Relaxed structures from a DFT study of Sb on Sn's site in free-standing monolayer SnO

They can include metastable forms and reference structures, such as a clean host or a free molecule. Learned potentials proposed many of the starting structures, and made any amorphous part.

A slab (O50SbSn49, charge -2, net moment 1 μB), relaxed in r2SCAN+rVV10:
100
Lattice="18.7767 0 0 0 18.7767 0 0 0 18" pbc="T T F"
Sn 16.675 16.663 7.332
Sn 16.896 1.792 7.447
Sn 16.828 13.081 7.542
Sn 1.812 16.826 7.533
Sn 9.493 1.992 7.641
Sn 13.316 1.992 7.57
Sn 5.442 5.443 7.646
Sn 9.293 5.526 7.611
Sn 1.897 5.582 7.617
Sn 13.232 5.772 7.559
Sn 17.055 5.79 7.58
Sn 9.197 9.227 7.598
Sn 13.054 9.295 7.593
Sn 5.619 9.382 7.609
Sn 17.019 9.504 7.609
Sn 2.022 9.559 7.606
Sn 12.957 12.959 7.603
Sn 9.372 13.125 7.648
Sn 1.972 13.294 7.579
Sn 13.097 16.9 7.606
Sn 1.681 1.627 7.685
Sn 5.516 1.762 7.703
Sn 5.788 13.322 7.666
Sn 5.774 17.009 7.729
Sn 9.534 17.046 7.693
O 18.616 16.384 8.085
O 16.557 18.605 8.202
O 0.03 13.015 8.405
O 11.269 5.665 8.635
O 15.032 9.379 8.622
O 12.954 14.882 8.624
O 13.244 0.11 8.686
O 7.541 1.929 8.702
O 18.609 1.904 8.669
O 11.45 2.067 8.743
O 1.842 3.614 8.679
O 13.307 3.948 8.707
O 16.932 3.964 8.667
O 7.326 5.432 8.738
O 15.136 5.883 8.661
O 5.524 7.389 8.676
O 1.99 7.622 8.662
O 11.049 9.198 8.698
O 9.247 11.129 8.687
O 5.742 11.352 8.68
O 14.776 12.936 8.721
O 16.622 14.85 8.72
O 9.498 15.086 8.725
O 9.575 0.206 8.846
O 15.144 2.008 8.784
O 0.14 5.72 8.824
O 9.185 7.322 8.801
O 17.092 7.683 8.81
O 0.181 9.593 8.752
O 12.945 11.035 8.831
O 2.116 11.459 8.771
O 3.971 13.336 8.811
O 14.81 16.74 8.835
O 3.883 16.932 8.778
O 3.583 1.628 8.867
O 5.433 3.567 8.888
O 9.419 3.788 8.927
O 3.644 5.538 8.926
O 13.111 7.553 8.893
O 7.382 9.264 8.883
O 3.87 9.476 8.862
O 16.867 11.288 8.874
O 11.133 12.98 8.907
O 7.626 13.213 8.935
O 1.951 15.089 8.884
O 5.868 15.183 8.89
O 11.348 17.002 8.943
O 7.74 17.068 8.907
O 5.733 0.036 9
O 1.681 18.491 8.954
Sn 15.199 18.711 9.778
Sn 18.72 3.65 9.879
Sn 11.415 3.874 9.915
Sn 15.167 3.892 9.868
Sn 7.337 7.342 9.94
Sn 11.167 7.424 9.924
Sn 3.739 7.516 9.942
Sn 0.17 7.637 9.921
Sn 15.113 7.615 9.913
Sn 11.095 11.067 9.947
Sn 14.941 11.177 9.924
Sn 3.903 11.424 9.945
Sn 0.089 11.482 9.872
Sn 14.863 14.865 9.888
Sn 18.694 15.296 9.905
Sn 7.664 0.145 10.027
Sn 11.476 0.173 9.966
Sn 3.556 3.573 10.007
Sn 7.432 3.674 9.978
Sn 7.491 11.237 9.962
Sn 11.284 14.989 9.964
Sn 3.823 15.138 10.003
Sn 7.69 15.134 10.031
Sn 3.723 18.647 10.086
Sb 0.483 18.334 10.668

A slab (O50SbSn49, charge -2, net moment 1 μB), relaxed in HSE06:
100
Lattice="18.8887 0 0 0 18.8887 0 0 0 18" pbc="T T F"
Sn 17.017 1.78 7.413
Sn 2.08 1.855 7.435
Sn 2.079 17.034 7.433
Sn 17.016 17.11 7.412
Sn 5.867 1.965 7.62
Sn 5.867 16.924 7.62
Sn 9.423 2.067 7.707
Sn 1.8 5.459 7.688
Sn 16.96 5.45 7.738
Sn 5.608 5.834 7.667
Sn 9.451 5.933 7.738
Sn 1.663 9.444 7.749
Sn 5.435 9.444 7.731
Sn 9.451 12.956 7.737
Sn 5.607 13.054 7.666
Sn 1.8 13.43 7.686
Sn 16.96 13.438 7.737
Sn 9.423 16.822 7.707
Sn 13.039 1.934 7.755
Sn 13.351 5.709 7.85
Sn 9.505 9.444 7.777
Sn 13.445 9.444 7.834
Sn 17.137 9.444 7.781
Sn 13.35 13.18 7.849
Sn 13.038 16.955 7.754
O 0.057 2.174 8.045
O 0.056 16.715 8.043
O 12.408 0 8.267
O 2.237 0 8.475
O 9.357 0 8.645
O 17.096 0 8.593
O 5.909 0 8.653
O 5.788 3.96 8.721
O 7.434 9.444 8.71
O 5.787 14.929 8.719
O 4.085 1.941 8.768
O 16.713 3.393 8.76
O 9.362 4.086 8.817
O 3.721 5.661 8.799
O 7.491 5.985 8.808
O 1.681 7.371 8.758
O 17.146 7.455 8.792
O 17.145 11.433 8.791
O 1.681 11.518 8.757
O 7.49 12.903 8.807
O 3.72 13.228 8.797
O 9.361 14.802 8.817
O 16.713 15.495 8.758
O 4.085 16.948 8.767
O 2.039 3.606 8.866
O 18.786 5.304 8.901
O 11.352 5.872 8.868
O 3.42 9.444 8.931
O 11.515 9.444 8.876
O 11.352 13.016 8.867
O 18.786 13.585 8.899
O 2.039 15.283 8.864
O 7.64 2.042 8.961
O 11.165 2.147 8.977
O 15.257 5.628 9.013
O 13.424 7.583 9.034
O 5.44 7.681 8.962
O 15.354 9.444 8.986
O 5.44 11.208 8.962
O 13.424 11.306 9.033
O 15.257 13.261 9.012
O 11.165 16.741 8.977
O 7.64 16.847 8.96
O 13.189 3.97 9.076
O 9.471 7.736 9.076
O 0.009 9.444 9.142
O 9.471 11.153 9.076
O 13.189 14.919 9.075
O 14.519 1.628 9.214
O 14.52 17.261 9.211
Sn 3.881 0 9.802
Sn 18.884 3.333 9.789
Sn 18.884 15.557 9.787
Sn 11.14 0 9.911
Sn 3.891 3.739 9.944
Sn 3.89 15.15 9.943
Sn 7.61 0 9.953
Sn 7.545 3.993 9.984
Sn 3.548 7.498 10.01
Sn 7.448 7.705 10.047
Sn 7.448 11.184 10.046
Sn 3.547 11.391 10.009
Sn 7.544 14.896 9.983
Sn 15.054 3.528 10.123
Sn 11.259 3.985 10.085
Sn 18.861 7.366 10.051
Sn 15.327 7.495 10.111
Sn 11.441 7.638 10.116
Sn 11.441 11.251 10.116
Sn 15.327 11.394 10.111
Sn 18.861 11.524 10.05
Sn 11.259 14.903 10.084
Sn 15.054 15.361 10.122
Sn 14.469 -0.001 10.579
Sb 17.423 -0.002 10.588

A slab (O50SbSn49, charge +1), relaxed in HSE06:
100
Lattice="18.8887 0 0 0 18.8887 0 0 0 18" pbc="T T F"
Sn 13.364 1.841 7.823
Sn 5.526 1.853 7.823
Sn 9.446 1.854 7.837
Sn 1.781 1.968 7.772
Sn 17.105 1.96 7.772
Sn 9.45 5.453 7.835
Sn 5.62 5.585 7.843
Sn 13.273 5.584 7.843
Sn 5.778 13.233 7.841
Sn 13.108 13.242 7.841
Sn 9.44 13.325 7.845
Sn 1.85 16.764 7.775
Sn 17.048 16.762 7.775
Sn 5.617 17.041 7.817
Sn 13.268 17.036 7.817
Sn 9.439 17.13 7.827
Sn 1.866 5.829 7.871
Sn 17.013 5.827 7.871
Sn 9.447 9.34 7.853
Sn 5.812 9.382 7.854
Sn 13.078 9.393 7.853
Sn 1.983 9.483 7.889
Sn 16.901 9.49 7.888
Sn 1.973 13.054 7.862
Sn 16.923 13.06 7.861
O 1.661 18.779 8.787
O 17.234 18.771 8.791
O 7.442 1.847 8.897
O 11.45 1.839 8.899
O 1.766 3.865 8.912
O 17.113 3.859 8.909
O 9.451 7.32 8.95
O 18.886 9.52 8.937
O 9.443 11.353 8.886
O 0.005 13.033 8.931
O 15.246 16.956 8.948
O 7.503 17.137 8.948
O 11.376 17.132 8.943
O 3.533 1.832 8.986
O 15.354 1.817 8.987
O 5.49 3.679 9.025
O 13.403 3.67 9.019
O 7.515 5.452 8.963
O 11.386 5.451 8.968
O 3.724 5.692 9.048
O 5.748 7.454 9.001
O 13.145 7.461 8.992
O 3.961 9.44 9.011
O 14.926 9.453 9.013
O 5.861 11.315 8.957
O 13.027 11.329 8.957
O 3.922 13.165 9.013
O 14.971 13.175 9.006
O 1.896 14.919 9.01
O 17.006 14.921 9.014
O 5.673 15.19 8.982
O 13.212 15.193 8.991
O 9.437 15.294 8.999
O 3.647 16.962 8.955
O 5.497 0.012 9.062
O 13.389 -0.001 9.065
O 9.442 0.078 9.103
O -0.001 1.851 9.138
O 9.449 3.611 9.126
O 15.16 5.69 9.057
O 18.881 5.861 9.074
O 1.942 7.688 9.115
O 16.936 7.692 9.109
O 7.668 9.332 9.114
O 11.227 9.339 9.116
O 7.618 13.33 9.078
O 11.262 13.337 9.073
O 0.008 16.812 9.085
O 2.019 11.279 9.158
O 16.872 11.287 9.158
Sb 0.004 18.777 9.925
Sn 3.633 18.841 10.12
Sn 15.256 18.83 10.121
Sn 7.489 0.048 10.172
Sn 11.395 0.041 10.171
Sn 11.415 3.648 10.171
Sn 7.481 3.653 10.171
Sn 3.647 3.773 10.161
Sn 15.24 3.766 10.161
Sn 18.884 3.912 10.183
Sn 7.606 7.386 10.171
Sn 11.293 7.39 10.171
Sn 3.868 7.575 10.211
Sn 15.017 7.582 10.211
Sn 18.883 7.71 10.228
Sn 0.001 11.276 10.214
Sn 3.965 11.296 10.203
Sn 7.656 11.33 10.173
Sn 11.232 11.337 10.173
Sn 14.924 11.308 10.202
Sn 0.006 14.871 10.183
Sn 3.812 15.054 10.157
Sn 15.081 15.057 10.156
Sn 7.562 15.236 10.169
Sn 11.316 15.237 10.168

A slab (O50SbSn49, net moment 1 μB), relaxed in HSE06:
100
Lattice="18.8887 0 0 0 18.8887 0 0 0 18" pbc="T T F"
Sn 2.147 16.771 7.532
Sn 5.535 2.037 7.727
Sn 5.917 13.008 7.72
Sn 2.016 13.153 7.713
Sn 13.048 13.315 7.747
Sn 16.893 13.344 7.721
Sn 5.765 16.957 7.715
Sn 1.867 1.782 7.752
Sn 13.294 1.83 7.817
Sn 9.345 2.037 7.753
Sn 13.468 5.483 7.806
Sn 9.523 5.59 7.762
Sn 17.052 5.691 7.813
Sn 1.708 5.766 7.82
Sn 5.533 5.754 7.758
Sn 9.62 9.209 7.755
Sn 5.733 9.325 7.762
Sn 13.276 9.405 7.756
Sn 1.803 9.563 7.768
Sn 16.893 9.624 7.764
Sn 9.486 13.146 7.771
Sn 17.09 16.943 7.752
Sn 9.358 17.137 7.785
Sn 13.086 17.123 7.835
Sn 17.188 1.712 7.87
O 0.197 16.544 8.342
O 2.271 18.698 8.434
O 5.912 14.94 8.741
O 5.591 0.114 8.792
O 11.304 1.993 8.802
O 17.215 3.602 8.841
O 7.514 5.698 8.773
O 13.435 7.404 8.845
O 16.939 7.689 8.835
O 7.721 9.188 8.838
O 3.744 9.469 8.837
O 9.588 11.111 8.816
O 13.119 11.377 8.821
O 4.031 13.018 8.777
O 18.871 13.305 8.767
O 14.917 13.357 8.845
O 9.39 15.176 8.815
O 9.297 0.213 8.926
O 3.652 2.031 8.907
O 7.401 2.085 8.885
O 1.695 3.862 8.934
O 5.5 3.945 8.944
O 11.568 5.474 8.851
O 3.568 5.79 8.922
O 18.749 9.665 8.914
O 16.856 11.539 8.943
O 13.003 15.222 8.92
O 16.874 15.171 8.945
O 15.378 1.629 8.959
O 9.636 7.331 9.027
O 5.597 7.547 9.044
O 1.705 7.725 8.95
O 11.499 9.245 8.992
O 15.052 9.553 9.017
O 5.879 11.11 8.972
O 1.889 11.407 9.011
O 7.746 13.035 9.048
O 2.167 14.904 8.953
O 4.04 16.802 8.976
O 7.512 17.102 9.011
O 14.934 17.069 8.959
O 11.17 17.187 9.014
O 13.139 0.12 9.108
O 13.479 3.578 9.063
O 9.419 3.847 9.053
O 15.334 5.523 9.096
O 18.758 5.787 9.139
O 11.221 13.234 9.056
O 0.153 1.599 9.261
O 17.207 18.474 9.335
Sn 0.155 15.143 9.897
Sn 3.75 18.781 9.925
Sn 4.03 14.92 10.027
Sn 7.41 0.154 10.061
Sn 11.183 0.166 10.126
Sn 11.397 3.727 10.104
Sn 3.619 3.861 10.081
Sn 7.438 3.896 10.077
Sn 7.615 7.437 10.084
Sn 11.539 7.364 10.09
Sn 3.66 7.642 10.098
Sn 15.176 7.58 10.111
Sn 18.763 7.773 10.122
Sn 7.744 11.103 10.083
Sn 11.358 11.245 10.084
Sn 3.884 11.277 10.059
Sn 14.98 11.489 10.07
Sn 18.818 11.522 10.067
Sn 7.611 15.065 10.063
Sn 11.193 15.189 10.112
Sn 14.988 15.182 10.069
Sn 15.334 3.601 10.153
Sn 0.006 3.862 10.201
Sn 15.05 18.786 10.228
Sb 18.765 0.036 10.468

A slab (O50SbSn49, net moment 1 μB), relaxed in HSE06:
100
Lattice="18.8887 0 0 0 18.8887 0 0 0 18" pbc="T T F"
Sn 1.776 2.047 7.666
Sn 1.783 16.842 7.666
Sn 13.398 1.842 7.836
Sn 17.114 2.019 7.766
Sn 17.121 16.858 7.765
Sn 13.394 17.03 7.835
Sn 5.463 1.767 7.883
Sn 9.467 1.779 7.859
Sn 9.42 5.42 7.896
Sn 5.676 5.558 7.931
Sn 13.18 5.614 7.862
Sn 16.988 5.876 7.896
Sn 5.868 9.435 7.931
Sn 9.4 9.442 7.91
Sn 13.017 9.448 7.882
Sn 16.999 13.01 7.894
Sn 5.671 13.321 7.932
Sn 13.175 13.274 7.861
Sn 9.406 13.463 7.896
Sn 5.459 17.127 7.883
Sn 9.459 17.105 7.859
Sn 1.977 5.874 7.969
Sn 2.044 9.438 8.016
Sn 16.924 9.446 7.951
Sn 1.989 13.007 7.971
O 1.2 0 8.074
O 17.187 18.882 8.701
O 7.465 1.769 8.884
O 11.486 1.78 8.92
O 9.405 7.361 8.925
O 9.396 11.522 8.925
O 7.458 17.123 8.888
O 11.477 17.095 8.916
O 3.407 1.755 9.026
O 15.351 1.928 8.998
O 13.34 3.7 9.008
O 1.86 4.018 9.038
O 17.072 3.979 8.958
O 15.049 5.757 9.03
O 0.01 5.93 9.022
O 5.877 7.492 9.019
O 13.022 7.523 8.995
O 0.031 9.442 9.015
O 14.881 9.45 9.003
O 5.872 11.379 9.014
O 13.019 11.373 9
O 0.025 12.953 9.021
O 15.054 13.131 9.018
O 11.299 13.422 9.045
O 1.872 14.869 9.033
O 17.085 14.901 8.962
O 13.334 15.179 9.018
O 15.353 16.942 8.991
O 3.41 17.14 9.028
O 13.492 18.878 9.046
O 0.048 2.043 9.081
O 9.465 3.531 9.142
O 5.485 3.569 9.067
O 7.532 5.383 9.083
O 11.312 5.465 9.051
O 4.047 9.433 9.096
O 7.52 13.496 9.089
O 5.481 15.319 9.059
O 9.45 15.353 9.14
O 0.057 16.84 9.081
O 9.487 18.887 9.124
O 5.471 0.005 9.167
O 3.894 5.717 9.176
O 16.894 7.686 9.214
O 7.707 9.438 9.249
O 11.145 9.446 9.166
O 16.901 11.206 9.216
O 3.899 13.163 9.188
O 2.042 7.666 9.29
O 2.051 11.209 9.288
Sb 0.189 18.886 9.828
Sn 15.41 18.879 10.103
Sn 7.466 0.002 10.179
Sn 7.491 3.541 10.203
Sn 11.416 3.608 10.191
Sn 3.66 3.727 10.226
Sn 15.204 3.823 10.157
Sn 0.01 3.968 10.186
Sn 7.649 7.423 10.229
Sn 11.221 7.44 10.189
Sn 14.938 7.598 10.22
Sn 14.941 11.297 10.219
Sn 11.214 11.45 10.189
Sn 7.642 11.454 10.229
Sn 0.022 14.915 10.186
Sn 15.208 15.055 10.156
Sn 3.665 15.16 10.227
Sn 7.481 15.345 10.202
Sn 11.404 15.273 10.19
Sn 11.481 18.882 10.162
Sn 3.511 0.003 10.334
Sn 3.995 7.578 10.311
Sn 0.002 7.665 10.297
Sn 0.009 11.218 10.297
Sn 3.999 11.293 10.312

A slab (O50SbSn49, charge -1, net moment 2 μB), relaxed in HSE06:
100
Lattice="18.8887 0 0 0 18.8887 0 0 0 18" pbc="T T F"
Sn 1.985 16.949 7.405
Sn 16.887 16.869 7.385
Sn 13.057 13.076 7.549
Sn 5.85 13.167 7.535
Sn 16.991 13.323 7.545
Sn 1.995 13.383 7.539
Sn 5.658 1.994 7.561
Sn 13.308 1.994 7.573
Sn 9.527 2.069 7.564
Sn 5.476 5.598 7.612
Sn 9.476 5.722 7.567
Sn 13.457 5.719 7.615
Sn 9.412 9.222 7.559
Sn 5.554 9.358 7.583
Sn 13.33 9.414 7.59
Sn 1.897 9.568 7.606
Sn 17.118 9.599 7.612
Sn 9.42 13.058 7.581
Sn 13.064 16.957 7.565
Sn 5.877 17.056 7.565
Sn 9.486 17.092 7.593
Sn 1.767 1.695 7.677
Sn 17.06 1.7 7.672
Sn 1.76 5.571 7.681
Sn 17.144 5.646 7.689
O 18.881 16.621 8.051
O 16.701 18.647 8.508
O 13.173 0.094 8.626
O 3.712 1.917 8.647
O 7.451 5.681 8.606
O 11.498 5.762 8.62
O 11.382 9.259 8.63
O 14.986 13.17 8.576
O 3.972 13.275 8.619
O 12.962 14.934 8.631
O 5.967 15.059 8.605
O 9.45 15.086 8.591
O 2.11 18.689 8.607
O 5.786 0.172 8.688
O 9.526 0.182 8.687
O 7.641 2.083 8.678
O 11.407 2.088 8.735
O 1.843 7.612 8.675
O 17.139 7.688 8.718
O 7.44 9.214 8.668
O 9.39 11.027 8.696
O 5.725 11.259 8.703
O 1.955 11.54 8.722
O 0.064 13.438 8.658
O 15.178 1.918 8.75
O 1.68 3.622 8.832
O 17.149 3.711 8.802
O 13.38 3.88 8.791
O 9.517 3.967 8.79
O 5.432 7.456 8.757
O 13.461 7.585 8.8
O 3.712 9.512 8.83
O 0.085 9.641 8.822
O 15.249 9.571 8.754
O 13.158 11.237 8.803
O 17.083 11.524 8.779
O 11.156 13.01 8.832
O 16.811 15.124 8.772
O 2.125 15.212 8.766
O 14.751 16.85 8.809
O 4.165 16.965 8.782
O 7.682 17.125 8.834
O 5.588 3.788 8.855
O 3.565 5.543 8.851
O 15.341 5.691 8.873
O 9.435 7.453 8.896
O 7.687 13.063 8.86
O 11.286 17.046 8.851
O 0.015 5.707 8.999
O 18.802 1.585 9.118
Sn 0.021 15.344 9.706
Sn 4.004 15.131 9.85
Sn 3.84 18.835 9.832
Sn 15.058 18.764 9.827
Sn 11.376 0.132 9.878
Sn 7.63 0.178 9.875
Sn 7.555 3.873 9.889
Sn 11.445 3.921 9.892
Sn 7.443 7.444 9.892
Sn 3.633 7.54 9.936
Sn 11.439 7.512 9.897
Sn 15.302 7.645 9.944
Sn 7.557 11.138 9.893
Sn 11.263 11.124 9.901
Sn 3.838 11.447 9.875
Sn 15.127 11.421 9.886
Sn 0.081 11.59 9.901
Sn 11.23 15.025 9.881
Sn 14.928 15.017 9.853
Sn 7.677 15.086 9.879
Sn 3.65 3.653 9.954
Sn 15.249 3.74 9.96
Sn 0.054 7.699 9.957
Sn 18.858 3.748 10.097
Sb 18.807 0.23 10.615

A slab (O50SbSn49, charge -1), relaxed in HSE06:
100
Lattice="18.8887 0 0 0 18.8887 0 0 0 18" pbc="T T F"
Sn 1.949 16.793 7.646
Sn 16.939 16.793 7.647
Sn 1.858 5.748 7.718
Sn 17.031 5.748 7.718
Sn 1.915 9.626 7.746
Sn 16.974 9.626 7.746
Sn 2.004 13.246 7.714
Sn 16.885 13.245 7.714
Sn 1.782 1.692 7.789
Sn 17.107 1.692 7.789
Sn 9.444 9.227 7.847
Sn 5.755 9.35 7.799
Sn 13.134 9.351 7.799
Sn 9.445 5.475 7.9
Sn 5.484 5.589 7.856
Sn 13.405 5.59 7.856
Sn 5.889 13.231 7.865
Sn 9.444 13.239 7.925
Sn 12.999 13.231 7.865
Sn 5.508 1.827 7.965
Sn 13.381 1.827 7.964
Sn 9.445 2.028 7.957
Sn 5.801 17.141 7.993
Sn 13.088 17.14 7.993
Sn 9.445 17.19 8.042
O 0 16.155 8.054
O 0 13.002 8.426
O 1.88 3.768 8.713
O 17.009 3.768 8.712
O 0 1.946 8.85
O 1.827 7.727 8.845
O 17.062 7.728 8.845
O 7.385 5.49 8.926
O 11.504 5.49 8.925
O 0 5.737 8.877
O 3.839 9.481 8.86
O 15.05 9.482 8.86
O 0 9.69 8.886
O 5.883 11.211 8.924
O 9.444 11.193 8.884
O 13.006 11.211 8.924
O 7.467 2.039 9.001
O 11.422 2.039 9.001
O 3.607 5.745 9.043
O 15.281 5.745 9.042
O 5.617 7.488 9.002
O 13.272 7.489 9.001
O 7.645 9.213 9.046
O 11.243 9.213 9.045
O 2.069 11.469 8.987
O 16.82 11.469 8.988
O 4.111 13.209 9.017
O 14.778 13.209 9.016
O 2.133 15.046 8.973
O 16.756 15.045 8.975
O 5.895 15.187 8.973
O 12.993 15.187 8.974
O 1.571 18.441 9.035
O 17.318 18.441 9.037
O 3.476 1.652 9.104
O 15.413 1.652 9.103
O 5.342 3.693 9.055
O 13.547 3.693 9.054
O 9.444 7.236 9.075
O 9.444 15.211 9.056
O 3.955 17.022 9.059
O 14.934 17.022 9.06
O 9.445 0.265 9.164
O 7.673 13.195 9.188
O 11.216 13.195 9.188
O 5.658 0.133 9.306
O 13.231 0.133 9.305
O 9.445 3.812 9.309
O 7.641 17.2 9.282
O 11.248 17.2 9.283
Sn 0 3.757 9.956
Sn 0 7.721 10.018
Sn 0 11.569 9.994
Sn -0.001 15.25 10.009
Sn 3.5 3.743 10.134
Sn 15.389 3.743 10.133
Sn 3.688 7.648 10.095
Sn 15.201 7.648 10.094
Sn 3.93 11.345 10.099
Sn 14.959 11.345 10.1
Sn 3.93 15.089 10.146
Sn 14.958 15.088 10.146
Sn 7.409 3.784 10.237
Sn 11.481 3.784 10.236
Sn 7.503 7.368 10.166
Sn 11.386 7.368 10.166
Sn 7.644 11.191 10.165
Sn 11.244 11.191 10.165
Sn 7.621 15.159 10.279
Sn 11.268 15.159 10.28
Sn 3.65 18.753 10.272
Sn 15.239 18.753 10.272
Sn 7.562 0.209 10.352
Sn 11.327 0.209 10.352
Sb 0.001 18.314 10.354

A slab (O50SbSn49, charge -1), relaxed in HSE06:
100
Lattice="18.8887 0 0 0 18.8887 0 0 0 18" pbc="T T F"
Sn 16.75 16.746 7.454
Sn 16.997 1.798 7.625
Sn 9.611 2.012 7.734
Sn 13.403 2.001 7.687
Sn 9.402 5.593 7.719
Sn 13.342 5.826 7.693
Sn 9.255 9.276 7.712
Sn 5.642 9.415 7.719
Sn 13.148 9.396 7.73
Sn 2.058 9.602 7.722
Sn 13.017 13.022 7.71
Sn 16.948 13.138 7.712
Sn 9.399 13.202 7.73
Sn 2.016 13.377 7.692
Sn 5.817 13.384 7.705
Sn 1.76 17.001 7.662
Sn 13.193 16.954 7.706
Sn 1.698 1.714 7.808
Sn 5.632 1.847 7.77
Sn 5.485 5.454 7.769
Sn 1.877 5.653 7.753
Sn 17.172 5.843 7.751
Sn 17.135 9.568 7.753
Sn 5.788 17.184 7.766
Sn 9.586 17.153 7.756
O 16.53 18.717 8.19
O 18.684 16.535 8.271
O 5.768 11.416 8.745
O 13.348 0.072 8.763
O 3.587 1.704 8.842
O 7.654 1.976 8.773
O 1.703 3.615 8.827
O 13.403 3.981 8.819
O 17.115 3.994 8.833
O 7.404 5.469 8.817
O 11.384 5.741 8.759
O 15.258 5.908 8.829
O 5.527 7.386 8.795
O 2.028 7.665 8.775
O 11.13 9.278 8.801
O 15.15 9.5 8.774
O 9.267 11.188 8.777
O 14.909 12.993 8.755
O 0.088 13.287 8.758
O 3.979 13.406 8.844
O 13.033 14.925 8.751
O 9.519 15.196 8.795
O 3.917 17.124 8.842
O 9.659 0.195 8.916
O 15.253 2.049 8.876
O 11.56 2.063 8.874
O 9.265 7.379 8.933
O 0.213 9.639 8.87
O 2.1 11.523 8.88
O 2.022 15.227 8.876
O 5.867 15.298 8.867
O 14.942 16.76 8.938
O 7.749 17.207 8.933
O 5.776 0.13 9.046
O 5.504 3.588 9.039
O 9.543 3.833 8.997
O 3.621 5.504 9.024
O 0.151 5.819 9.008
O 13.238 7.64 8.998
O 17.192 7.763 8.967
O 7.4 9.291 8.976
O 3.899 9.535 8.99
O 13.021 11.143 8.984
O 17.064 11.381 9.011
O 11.151 13.06 8.986
O 7.636 13.305 8.993
O 16.779 14.846 8.958
O 11.429 17.076 8.992
O 18.629 1.742 9.106
O 1.69 18.658 9.124
Sn 18.77 15.205 9.879
Sn 15.274 18.78 9.861
Sn 11.555 0.136 10.041
Sn 11.513 3.908 10.019
Sn 15.27 3.919 9.986
Sn 7.39 7.375 10.037
Sn 11.263 7.5 10.032
Sn 15.209 7.689 10.048
Sn 11.128 11.155 10.048
Sn 7.51 11.311 10.031
Sn 15.044 11.276 10.037
Sn 0.15 11.506 10.033
Sn 3.94 11.504 10.022
Sn 14.927 14.905 10.015
Sn 11.307 15.074 10.038
Sn 3.882 15.276 10.006
Sn 7.718 0.163 10.075
Sn 3.572 3.579 10.103
Sn 7.544 3.714 10.064
Sn 18.844 3.801 10.109
Sn 3.766 7.541 10.052
Sn 0.186 7.731 10.063
Sn 7.684 15.254 10.053
Sn 3.751 18.849 10.13
Sb 0.282 0.339 10.546

A slab (O50SbSn49, charge -2, net moment 1 μB), relaxed in HSE06:
100
Lattice="18.8887 0 0 0 18.8887 0 0 0 18" pbc="T T F"
Sn 2.012 16.801 7.278
Sn 2.087 13.236 7.613
Sn 5.652 9.187 7.749
Sn 1.88 9.307 7.686
Sn 17.009 9.604 7.695
Sn 13.224 9.688 7.739
Sn 5.796 13.022 7.713
Sn 17.163 13.388 7.735
Sn 16.995 16.904 7.686
Sn 13.323 1.793 7.831
Sn 9.594 1.882 7.819
Sn 5.594 2.016 7.84
Sn 5.577 5.492 7.85
Sn 9.6 5.708 7.787
Sn 13.301 5.746 7.783
Sn 16.766 5.779 7.782
Sn 9.43 9.313 7.761
Sn 9.278 13.117 7.8
Sn 13.103 13.206 7.805
Sn 9.405 17 7.828
Sn 1.674 5.52 7.851
Sn 13.148 16.821 7.852
Sn 1.792 1.373 8.048
Sn 5.644 17.04 8.017
Sn 17.063 1.746 8.173
O 0.179 16.668 8.26
O 2.826 18.396 8.356
O 2.463 15.231 8.648
O 3.615 2.228 8.674
O 1.909 11.254 8.72
O 3.903 12.96 8.733
O 15.16 13.258 8.717
O 13.287 3.758 8.841
O 7.667 5.662 8.82
O 18.622 5.908 8.811
O 13.307 7.829 8.797
O 18.883 9.436 8.838
O 15.151 9.803 8.821
O 5.769 14.907 8.787
O 9.672 3.868 8.901
O 1.842 7.469 8.934
O 16.795 7.759 8.864
O 7.521 9.153 8.884
O 3.753 9.304 8.864
O 11.34 9.532 8.875
O 5.744 11.093 8.864
O 9.29 11.137 8.892
O 17.223 11.541 8.858
O 11.064 13.125 8.949
O 0.323 13.422 8.869
O 9.276 15.092 8.907
O 16.799 18.602 8.871
O 13.218 18.748 8.924
O 11.441 1.849 9.029
O 7.816 1.944 8.994
O 16.8 4.006 8.985
O 3.659 5.477 8.982
O 11.554 5.777 9.004
O 5.572 7.347 9.008
O 9.582 7.526 9.043
O 14.936 16.725 8.997
O 11.287 16.865 9.029
O 7.524 17.114 9.001
O 9.548 18.85 8.97
O 5.667 0.334 9.141
O 15.1 1.81 9.109
O 5.812 3.751 9.085
O 14.948 5.827 9.147
O 13.15 11.488 9.109
O 7.548 13.055 9.117
O 13.054 14.878 9.092
O 17.079 15.112 9.077
O 1.44 3.961 9.28
O 4.642 16.9 9.848
Sn 0.251 15.341 9.873
O 18.044 2.043 10.039
Sn 18.766 7.651 10.029
Sn 3.787 11.19 9.956
Sn 0.166 11.44 9.973
Sn 15.199 11.526 10.038
Sn 7.695 3.802 10.093
Sn 11.48 3.802 10.095
Sn 3.676 7.398 10.098
Sn 7.566 7.392 10.099
Sn 11.476 7.664 10.088
Sn 15.049 7.793 10.078
Sn 7.508 11.094 10.107
Sn 11.198 11.305 10.119
Sn 3.978 14.921 10.114
Sn 7.49 15.047 10.114
Sn 11.168 14.996 10.149
Sn 15.12 14.977 10.124
Sn 15.129 18.663 10.133
Sn 11.391 18.819 10.141
Sn 7.624 0.118 10.158
Sn 3.382 3.684 10.169
Sn 15.035 3.803 10.172
Sn 3.845 18.764 10.167
Sn 18.504 4.137 10.374
Sb 0.661 0.86 10.722
